Relaxed structures from a DFT study of the aqueous cleavage of the Si-N bond of Si(NHSiH3)(OSiH3)(OH)-NHSiH3 (a cluster model of silicon oxynitride) by water; 3 further explicit waters

They can include metastable forms and fragments. Learned potentials proposed many of the starting structures.

The reactants' complex (20 H, 2 N, 6 O and 4 Si atoms, singlet), relaxed in B3LYP-D4 in a continuum of water:
32
pbc="F F F"
O 0.377 -1.257 1.301
Si -0.26 0.223 0.995
N 0.652 1.539 1.577
Si 1.31 2.847 0.647
O -0.265 0.472 -0.644
Si -1.439 0.603 -1.806
N -1.844 0.209 1.628
Si -2.758 1.575 2.177
O 2.199 -0.51 -1.868
O 0.705 -2.635 -2.764
O 2.906 -1.582 0.529
O -0.628 -3.222 -0.434
H 1.344 -1.391 1.077
H 0.851 1.564 2.578
H 1.91 3.812 1.6
H 2.36 2.397 -0.302
H 0.258 3.533 -0.145
H -2.313 1.764 -1.517
H -2.256 -0.632 -1.851
H -0.747 0.799 -3.099
H -2.293 -0.703 1.731
H -2.458 1.948 3.586
H -2.454 2.75 1.325
H -4.201 1.247 2.083
H 2.782 -1.177 -0.369
H 1.727 -1.289 -2.253
H -0.315 -2.563 0.225
H 0.215 -2.887 -1.941
H 3.528 -0.999 0.991
H -1.574 -3.039 -0.538
H 1.473 0.03 -1.504
H 1.206 -3.426 -3.013

The products' complex (20 H, 2 N, 6 O and 4 Si atoms, singlet), relaxed in B3LYP-D4 in a continuum of water:
32
pbc="F F F"
O -0.596 0.734 0.929
Si 0.165 1.322 -0.393
N -0.931 2.274 -1.287
Si -2.633 2.482 -1.019
O 0.673 0.032 -1.306
Si 0.133 -0.684 -2.705
N -1.868 -1.631 0.729
Si -0.709 -2.944 0.782
O 1.462 2.202 0.039
O 3.138 0.852 1.652
O 2.89 -1.303 -0.084
O 0.897 0.37 3.237
H -1.089 -0.152 0.843
H -0.544 2.816 -2.061
H -2.931 3.319 0.173
H -3.2 3.148 -2.217
H -3.297 1.17 -0.819
H 0.2 0.281 -3.827
H -1.264 -1.148 -2.533
H 1.023 -1.834 -2.972
H -2.517 -1.595 1.519
H 0.046 -2.918 -0.489
H 0.197 -2.701 1.929
H -1.334 -4.283 0.942
H 2.148 1.762 0.615
H -2.427 -1.587 -0.127
H 2.447 0.657 2.327
H 3.18 0.035 1.102
H 3.595 -1.395 -0.744
H 2.142 -0.899 -0.57
H 0.7 1.08 3.866
H 0.302 0.537 2.468

An intermediate (20 H, 2 N, 6 O and 4 Si atoms, singlet), relaxed in B3LYP-D4 in a continuum of water:
32
pbc="F F F"
O 0.105 -0.238 -1.634
Si 0.541 0.615 -0.21
N 2.132 1.297 -0.024
Si 3.507 0.504 0.643
O 1.121 -0.909 0.49
Si 1.323 -2.469 0.088
N -0.691 0.692 1.089
Si -0.497 -0.24 2.556
O -2.715 2.207 -1.504
O -2.976 0.099 -0.083
O -0.14 2.144 -0.871
O -2.139 -1.784 -1.628
H -0.228 0.354 -2.324
H 2.258 2.279 -0.26
H 3.372 0.108 2.069
H 4.634 1.479 0.573
H 3.94 -0.704 -0.108
H 2.102 -2.645 -1.167
H 2.063 -3.148 1.185
H 0.024 -3.176 -0.088
H -0.995 1.651 1.274
H 0.831 -0.125 3.205
H -0.835 -1.667 2.353
H -1.496 0.312 3.516
H -1.723 2.24 -1.336
H -3.018 0.916 -0.71
H -1.243 -1.359 -1.664
H -2.074 0.271 0.44
H 0.404 2.561 -1.554
H -2.002 -2.633 -1.178
H -2.816 2.077 -2.46
H -2.771 -0.708 -0.679

An intermediate (20 H, 2 N, 6 O and 4 Si atoms, singlet), relaxed in B3LYP-D4 in a continuum of water:
32
pbc="F F F"
O 0.506 1.426 -0.262
Si 0.202 0.139 0.736
N -0.924 0.256 2.044
Si -0.477 0.567 3.684
O 1.543 0.444 1.777
Si 2.752 1.537 1.833
N -1.419 -0.419 -0.49
Si -1.981 -2.116 -0.331
O -0.642 -0.443 -3.647
O -0.724 2.091 -2.624
O 1.48 -1.633 -2.434
O 0.794 -1.363 0.217
H -0.022 1.625 -1.069
H -1.923 0.155 1.886
H 0.381 -0.486 4.287
H 0.198 1.874 3.895
H -1.748 0.6 4.46
H 3.552 1.274 3.057
H 3.654 1.423 0.656
H 2.252 2.935 1.9
H -1.147 -0.27 -1.468
H -3.407 -2.166 -0.738
H -1.177 -2.956 -1.237
H -1.86 -2.543 1.076
H 0.17 -0.887 -3.289
H -0.618 -0.579 -4.606
H -0.722 1.225 -3.103
H -1.66 2.329 -2.542
H 1.257 -1.539 -1.476
H 2.298 -1.125 -2.55
H 1.597 -1.621 0.694
H -2.185 0.246 -0.336

An intermediate (20 H, 2 N, 6 O and 4 Si atoms, singlet), relaxed in B3LYP-D4 in a continuum of water:
32
pbc="F F F"
O -1.207 -0.3 1.039
Si -0.082 -0.209 -0.198
N -0.558 -0.582 -1.814
Si -0.33 -2.115 -2.574
O 0.579 -1.758 0.107
Si 0.438 -2.938 1.226
N 1.406 0.64 0.147
Si 2.945 -0.169 0.179
O -0.794 3.291 1.554
O 1.026 1.671 2.806
O -0.847 1.695 -0.602
O -3.413 1.571 -1.436
H -1.778 0.467 1.173
H -0.944 0.151 -2.403
H -0.912 -2.002 -3.94
H -1.027 -3.229 -1.881
H 1.094 -2.51 -2.729
H 0.704 -2.432 2.597
H -0.916 -3.551 1.208
H 1.435 -3.991 0.91
H 1.458 1.604 -0.182
H 3.23 -0.992 -1.023
H 3.09 -1.03 1.378
H 3.98 0.896 0.253
H -0.395 4.163 1.414
H -0.145 2.791 2.11
H -3.559 1.987 -2.301
H 1.182 1.21 1.945
H -1.788 1.686 -0.923
H -3.643 0.638 -1.572
H -0.823 2.337 0.162
H 0.595 1.01 3.369

A reactant or product on its own (9 H, 1 N, 3 O and 3 Si atoms, singlet), relaxed in B3LYP-D4 in a continuum of water:
16
pbc="F F F"
O -1.619 1.923 -0.693
Si -1.052 0.472 -0.181
O -2.327 -0.048 0.713
N -0.59 -0.583 -1.435
Si 0.925 -1.414 -1.617
O 0.294 0.632 0.721
Si 1.057 0.794 2.169
H -1.063 2.445 -1.289
H -2.314 -0.963 1.032
H -1.285 -0.769 -2.16
H 1.248 -2.226 -0.416
H 2.057 -0.478 -1.839
H 0.801 -2.308 -2.793
H 1.18 2.232 2.508
H 2.404 0.191 2.051
H 0.284 0.1 3.228
